Relaxed structures from a DFT study of MoI2 adsorbed on Mo(110) precovered with 6.2 O per nm²

They can include metastable forms and reference structures, such as a clean host or a free molecule. Learned potentials proposed many of the starting structures, and made any amorphous part.

A slab (I2Mo65O7), relaxed in rev-vdW-DF2 with the first 32 atoms held:
74
Lattice="10.9074 0 0 -3.6358 10.2836 0 0 0 22.5" pbc="T T F"
Mo 0 0 6
Mo 2.727 0 6
Mo 5.454 0 6
Mo 8.181 0 6
Mo -0.909 2.571 6
Mo 1.818 2.571 6
Mo 4.545 2.571 6
Mo 7.272 2.571 6
Mo -1.818 5.142 6
Mo 0.909 5.142 6
Mo 3.636 5.142 6
Mo 6.363 5.142 6
Mo -2.727 7.713 6
Mo 0 7.713 6
Mo 2.727 7.713 6
Mo 5.454 7.713 6
Mo 0.909 1.285 8.226
Mo 3.636 1.285 8.226
Mo 6.363 1.285 8.226
Mo 9.089 1.285 8.226
Mo 0 3.856 8.226
Mo 2.727 3.856 8.226
Mo 5.454 3.856 8.226
Mo 8.181 3.856 8.226
Mo -0.909 6.427 8.226
Mo 1.818 6.427 8.226
Mo 4.545 6.427 8.226
Mo 7.272 6.427 8.226
Mo -1.818 8.998 8.226
Mo 0.909 8.998 8.226
Mo 3.636 8.998 8.226
Mo 6.363 8.998 8.226
Mo -0.892 2.597 10.434
Mo 0.903 5.136 10.426
Mo 3.633 5.135 10.407
Mo 6.372 5.133 10.416
Mo -1.816 5.15 10.394
Mo 2.717 0.002 10.476
Mo 1.83 2.572 10.48
Mo 4.547 2.57 10.497
Mo 7.274 2.593 10.461
Mo -2.718 7.707 10.499
Mo -0.01 7.713 10.5
Mo 2.71 7.694 10.491
Mo 5.439 7.699 10.507
Mo -3.633 10.281 10.463
Mo 1.813 10.277 10.476
Mo 4.526 10.261 10.464
Mo 9.144 1.294 12.572
Mo -0.094 3.897 12.565
Mo 0.882 1.296 12.733
Mo 3.676 1.264 12.657
Mo 6.43 1.27 12.712
Mo 2.638 3.915 12.665
Mo 5.356 3.893 12.668
Mo 8.124 3.856 12.657
Mo -0.796 6.382 12.673
Mo 1.938 6.425 12.657
Mo 4.66 6.372 12.664
Mo 7.389 6.376 12.661
Mo -1.9 9.048 12.731
Mo 0.846 9.095 12.704
Mo 3.636 9.036 12.815
Mo 6.277 8.981 12.775
O 3.976 2.886 13.83
O 1.234 3.003 13.821
O 6.748 2.994 13.847
O -2.137 7.342 13.84
O 0.555 7.383 13.818
O 3.31 7.294 13.87
O 6.049 7.279 13.879
Mo 8.587 0.087 14.557
I -3.234 10.155 15.269
I 2.251 10.181 15.254

A slab (I2Mo65O7), relaxed in rev-vdW-DF2 with the first 32 atoms held:
74
Lattice="10.9074 0 0 -3.6358 10.2836 0 0 0 22.5" pbc="T T F"
Mo 0 0 6
Mo 2.727 0 6
Mo 5.454 0 6
Mo 8.181 0 6
Mo -0.909 2.571 6
Mo 1.818 2.571 6
Mo 4.545 2.571 6
Mo 7.272 2.571 6
Mo -1.818 5.142 6
Mo 0.909 5.142 6
Mo 3.636 5.142 6
Mo 6.363 5.142 6
Mo -2.727 7.713 6
Mo 0 7.713 6
Mo 2.727 7.713 6
Mo 5.454 7.713 6
Mo 0.909 1.285 8.226
Mo 3.636 1.285 8.226
Mo 6.363 1.285 8.226
Mo 9.089 1.285 8.226
Mo 0 3.856 8.226
Mo 2.727 3.856 8.226
Mo 5.454 3.856 8.226
Mo 8.181 3.856 8.226
Mo -0.909 6.427 8.226
Mo 1.818 6.427 8.226
Mo 4.545 6.427 8.226
Mo 7.272 6.427 8.226
Mo -1.818 8.998 8.226
Mo 0.909 8.998 8.226
Mo 3.636 8.998 8.226
Mo 6.363 8.998 8.226
Mo 2.733 0.004 10.431
Mo 9.069 5.14 10.424
Mo -2.717 7.7 10.43
Mo 2.692 7.741 10.419
Mo 1.831 10.281 10.447
Mo 10.883 0.005 10.453
Mo 1.797 2.571 10.502
Mo 4.546 2.556 10.48
Mo 7.257 2.568 10.504
Mo 9.984 2.589 10.477
Mo 6.338 5.144 10.495
Mo 0.89 5.154 10.485
Mo 3.624 5.161 10.475
Mo 0.003 7.739 10.453
Mo 5.44 7.722 10.484
Mo 4.55 10.282 10.453
Mo 6.376 1.357 12.643
Mo 8.166 3.887 12.641
Mo -1.039 6.43 12.607
Mo 4.422 6.491 12.591
Mo 6.394 9.013 12.609
Mo -1.85 9.061 12.615
Mo 0.974 1.333 12.675
Mo 3.69 1.285 12.679
Mo 2.692 3.884 12.665
Mo 1.744 6.41 12.724
Mo 7.214 6.427 12.698
Mo 0.869 9.035 12.667
Mo 3.634 9.019 12.682
Mo 9.153 1.29 12.76
Mo -0.157 3.923 12.758
Mo 5.257 3.906 12.853
O 7.769 2.338 13.842
O -0.371 2.239 13.912
O 2.379 2.238 13.855
O 5.058 2.24 13.909
O 1.348 4.771 13.875
O 5.729 5.541 13.871
O 5.079 9.91 13.86
Mo -0.482 7.891 14.502
I 2.221 8.136 15.139
I 7.723 8.2 15.147

A slab (I2Mo65O7), relaxed in rev-vdW-DF2 with the first 32 atoms held:
74
Lattice="10.9074 0 0 -3.6358 10.2836 0 0 0 22.5" pbc="T T F"
Mo 0 0 6
Mo 2.727 0 6
Mo 5.454 0 6
Mo 8.181 0 6
Mo -0.909 2.571 6
Mo 1.818 2.571 6
Mo 4.545 2.571 6
Mo 7.272 2.571 6
Mo -1.818 5.142 6
Mo 0.909 5.142 6
Mo 3.636 5.142 6
Mo 6.363 5.142 6
Mo -2.727 7.713 6
Mo 0 7.713 6
Mo 2.727 7.713 6
Mo 5.454 7.713 6
Mo 0.909 1.285 8.226
Mo 3.636 1.285 8.226
Mo 6.363 1.285 8.226
Mo 9.089 1.285 8.226
Mo 0 3.856 8.226
Mo 2.727 3.856 8.226
Mo 5.454 3.856 8.226
Mo 8.181 3.856 8.226
Mo -0.909 6.427 8.226
Mo 1.818 6.427 8.226
Mo 4.545 6.427 8.226
Mo 7.272 6.427 8.226
Mo -1.818 8.998 8.226
Mo 0.909 8.998 8.226
Mo 3.636 8.998 8.226
Mo 6.363 8.998 8.226
Mo -0.891 2.554 10.439
Mo 1.826 2.578 10.45
Mo 4.518 2.581 10.426
Mo 7.248 2.561 10.432
Mo 2.728 0.02 10.472
Mo 10.888 0.024 10.482
Mo 0.902 5.138 10.497
Mo 6.342 5.128 10.485
Mo 9.064 5.102 10.465
Mo 3.622 5.161 10.488
Mo -0.011 7.731 10.459
Mo 2.727 7.722 10.453
Mo 5.449 7.732 10.47
Mo 8.15 7.706 10.455
Mo 1.846 10.276 10.451
Mo 4.57 10.283 10.477
Mo 3.677 1.296 12.586
Mo 6.305 1.341 12.556
Mo 4.433 6.462 12.642
Mo -1.802 8.982 12.631
Mo 9.043 1.373 12.655
Mo 2.794 3.848 12.736
Mo 0.038 3.866 12.66
Mo 5.542 3.857 12.685
Mo 8.248 3.863 12.663
Mo -1.019 6.416 12.697
Mo 1.675 6.472 12.727
Mo 7.158 6.497 12.706
Mo 0.88 9.044 12.674
Mo 3.603 8.961 12.697
Mo 6.402 8.987 12.732
Mo 0.89 1.339 12.79
O 7.621 0.432 13.78
O 10.375 0.409 13.857
O 2.38 2.15 13.875
O -1.292 4.783 13.879
O 1.419 4.787 13.874
O 6.898 4.81 13.854
O 4.199 4.867 13.857
Mo -0.432 7.989 14.545
I 7.752 7.981 15.2
I 2.259 8.115 15.197

A slab (I2Mo65O7), relaxed in rev-vdW-DF2 with the first 32 atoms held:
74
Lattice="10.9074 0 0 -3.6358 10.2836 0 0 0 22.5" pbc="T T F"
Mo 0 0 6
Mo 2.727 0 6
Mo 5.454 0 6
Mo 8.181 0 6
Mo -0.909 2.571 6
Mo 1.818 2.571 6
Mo 4.545 2.571 6
Mo 7.272 2.571 6
Mo -1.818 5.142 6
Mo 0.909 5.142 6
Mo 3.636 5.142 6
Mo 6.363 5.142 6
Mo -2.727 7.713 6
Mo 0 7.713 6
Mo 2.727 7.713 6
Mo 5.454 7.713 6
Mo 0.909 1.285 8.226
Mo 3.636 1.285 8.226
Mo 6.363 1.285 8.226
Mo 9.089 1.285 8.226
Mo 0 3.856 8.226
Mo 2.727 3.856 8.226
Mo 5.454 3.856 8.226
Mo 8.181 3.856 8.226
Mo -0.909 6.427 8.226
Mo 1.818 6.427 8.226
Mo 4.545 6.427 8.226
Mo 7.272 6.427 8.226
Mo -1.818 8.998 8.226
Mo 0.909 8.998 8.226
Mo 3.636 8.998 8.226
Mo 6.363 8.998 8.226
Mo 9.985 2.573 10.433
Mo -1.814 5.133 10.421
Mo -0.009 7.721 10.435
Mo 2.738 7.724 10.446
Mo 2.708 0.01 10.502
Mo 5.431 0.015 10.5
Mo 8.177 0.006 10.514
Mo 1.767 2.587 10.465
Mo 4.503 2.599 10.464
Mo 7.27 2.577 10.469
Mo 0.889 5.139 10.469
Mo 3.613 5.164 10.457
Mo 6.349 5.167 10.471
Mo 5.434 7.719 10.456
Mo 8.163 7.72 10.454
Mo 7.266 10.269 10.463
Mo 8.094 3.829 12.646
Mo 5.377 3.873 12.575
Mo 7.285 6.383 12.577
Mo -0.985 6.477 12.64
Mo 1.754 6.532 12.623
Mo 0.715 1.341 12.687
Mo 9.036 1.294 12.663
Mo 3.545 1.378 12.665
Mo 6.193 1.404 12.742
Mo -0.076 3.919 12.681
Mo -1.76 9.027 12.698
Mo 0.969 9.045 12.708
Mo 3.632 9.042 12.678
Mo 6.404 8.985 12.741
Mo 2.694 3.945 12.759
Mo 4.517 6.512 12.758
O -0.383 10.092 13.846
O 7.676 2.271 13.867
O 4.188 4.805 13.875
O 6.033 7.3 13.877
O -3.101 9.947 13.888
O 2.306 10.009 13.889
O 5.034 9.962 13.86
Mo 0.632 5.457 14.51
I 1.408 2.848 15.146
I -1.472 7.03 15.392

A slab (I2Mo65O7), relaxed in rev-vdW-DF2 with the first 32 atoms held:
74
Lattice="10.9074 0 0 -3.6358 10.2836 0 0 0 22.5" pbc="T T F"
Mo 0 0 6
Mo 2.727 0 6
Mo 5.454 0 6
Mo 8.181 0 6
Mo -0.909 2.571 6
Mo 1.818 2.571 6
Mo 4.545 2.571 6
Mo 7.272 2.571 6
Mo -1.818 5.142 6
Mo 0.909 5.142 6
Mo 3.636 5.142 6
Mo 6.363 5.142 6
Mo -2.727 7.713 6
Mo 0 7.713 6
Mo 2.727 7.713 6
Mo 5.454 7.713 6
Mo 0.909 1.285 8.226
Mo 3.636 1.285 8.226
Mo 6.363 1.285 8.226
Mo 9.089 1.285 8.226
Mo 0 3.856 8.226
Mo 2.727 3.856 8.226
Mo 5.454 3.856 8.226
Mo 8.181 3.856 8.226
Mo -0.909 6.427 8.226
Mo 1.818 6.427 8.226
Mo 4.545 6.427 8.226
Mo 7.272 6.427 8.226
Mo -1.818 8.998 8.226
Mo 0.909 8.998 8.226
Mo 3.636 8.998 8.226
Mo 6.363 8.998 8.226
Mo 0.013 0.037 10.432
Mo -0.894 2.572 10.411
Mo 1.823 2.58 10.392
Mo 4.529 2.554 10.428
Mo 7.27 2.563 10.415
Mo 2.731 0.007 10.464
Mo 8.19 0.019 10.488
Mo -1.813 5.133 10.5
Mo 0.9 5.136 10.497
Mo 3.621 5.134 10.485
Mo 6.342 5.128 10.498
Mo 0.001 7.703 10.451
Mo 2.719 7.704 10.482
Mo 5.444 7.707 10.482
Mo 8.165 7.725 10.48
Mo 1.832 10.263 10.495
Mo 0.878 1.304 12.624
Mo 3.543 1.339 12.58
Mo -1.765 8.915 12.588
Mo 6.286 1.34 12.675
Mo 9.014 1.337 12.666
Mo 0.121 3.813 12.659
Mo 2.826 3.824 12.665
Mo 5.576 3.828 12.659
Mo 8.3 3.808 12.677
Mo -0.988 6.452 12.728
Mo 1.735 6.54 12.698
Mo 0.886 9.035 12.698
Mo 3.69 8.975 12.716
Mo 6.392 9.029 12.72
Mo 7.18 6.4 12.754
Mo 4.534 6.455 12.804
O 4.855 0.388 13.834
O 7.627 0.412 13.849
O 10.463 0.443 13.845
O -1.216 4.772 13.85
O 1.464 4.812 13.811
O 4.195 4.711 13.857
O 6.962 4.702 13.899
Mo 5.762 7.686 14.591
I 3.035 7.602 15.244
I -2.363 7.702 15.167

A slab (Mo64O7), relaxed in rev-vdW-DF2 with the first 32 atoms held:
71
Lattice="10.9074 0 0 -3.6358 10.2836 0 0 0 22.5" pbc="T T F"
Mo 0 0 6
Mo 2.727 0 6
Mo 5.454 0 6
Mo 8.181 0 6
Mo -0.909 2.571 6
Mo 1.818 2.571 6
Mo 4.545 2.571 6
Mo 7.272 2.571 6
Mo -1.818 5.142 6
Mo 0.909 5.142 6
Mo 3.636 5.142 6
Mo 6.363 5.142 6
Mo -2.727 7.713 6
Mo 0 7.713 6
Mo 2.727 7.713 6
Mo 5.454 7.713 6
Mo 0.909 1.285 8.226
Mo 3.636 1.285 8.226
Mo 6.363 1.285 8.226
Mo 9.089 1.285 8.226
Mo 0 3.856 8.226
Mo 2.727 3.856 8.226
Mo 5.454 3.856 8.226
Mo 8.181 3.856 8.226
Mo -0.909 6.427 8.226
Mo 1.818 6.427 8.226
Mo 4.545 6.427 8.226
Mo 7.272 6.427 8.226
Mo -1.818 8.998 8.226
Mo 0.909 8.998 8.226
Mo 3.636 8.998 8.226
Mo 6.363 8.998 8.226
Mo -1.827 5.171 10.447
Mo -2.708 7.71 10.424
Mo 2.704 7.739 10.403
Mo -0.929 10.279 10.441
Mo 10.888 0.003 10.459
Mo 1.798 2.571 10.513
Mo 4.542 2.556 10.496
Mo 7.263 2.572 10.492
Mo 9.978 2.585 10.481
Mo 6.351 5.141 10.485
Mo 0.901 5.159 10.485
Mo 3.629 5.162 10.484
Mo 0.014 7.721 10.469
Mo 5.443 7.722 10.475
Mo 1.812 10.274 10.455
Mo 4.529 10.281 10.458
Mo -1.061 6.463 12.607
Mo 4.398 6.519 12.588
Mo -1.826 9.017 12.577
Mo 0.938 9.004 12.572
Mo 6.451 8.991 12.581
Mo 0.99 1.273 12.713
Mo 3.69 1.273 12.695
Mo 6.377 1.344 12.653
Mo -0.21 3.923 12.717
Mo 2.673 3.891 12.681
Mo 8.152 3.852 12.664
Mo 7.217 6.407 12.666
Mo 1.782 6.457 12.687
Mo 3.642 9.05 12.669
Mo 9.163 1.285 12.755
Mo 5.229 3.917 12.862
O 1.271 4.88 13.832
O 5.769 5.584 13.839
O 5.109 9.845 13.827
O -0.338 2.236 13.896
O 5.054 2.245 13.903
O 2.374 2.255 13.858
O 7.771 2.309 13.86
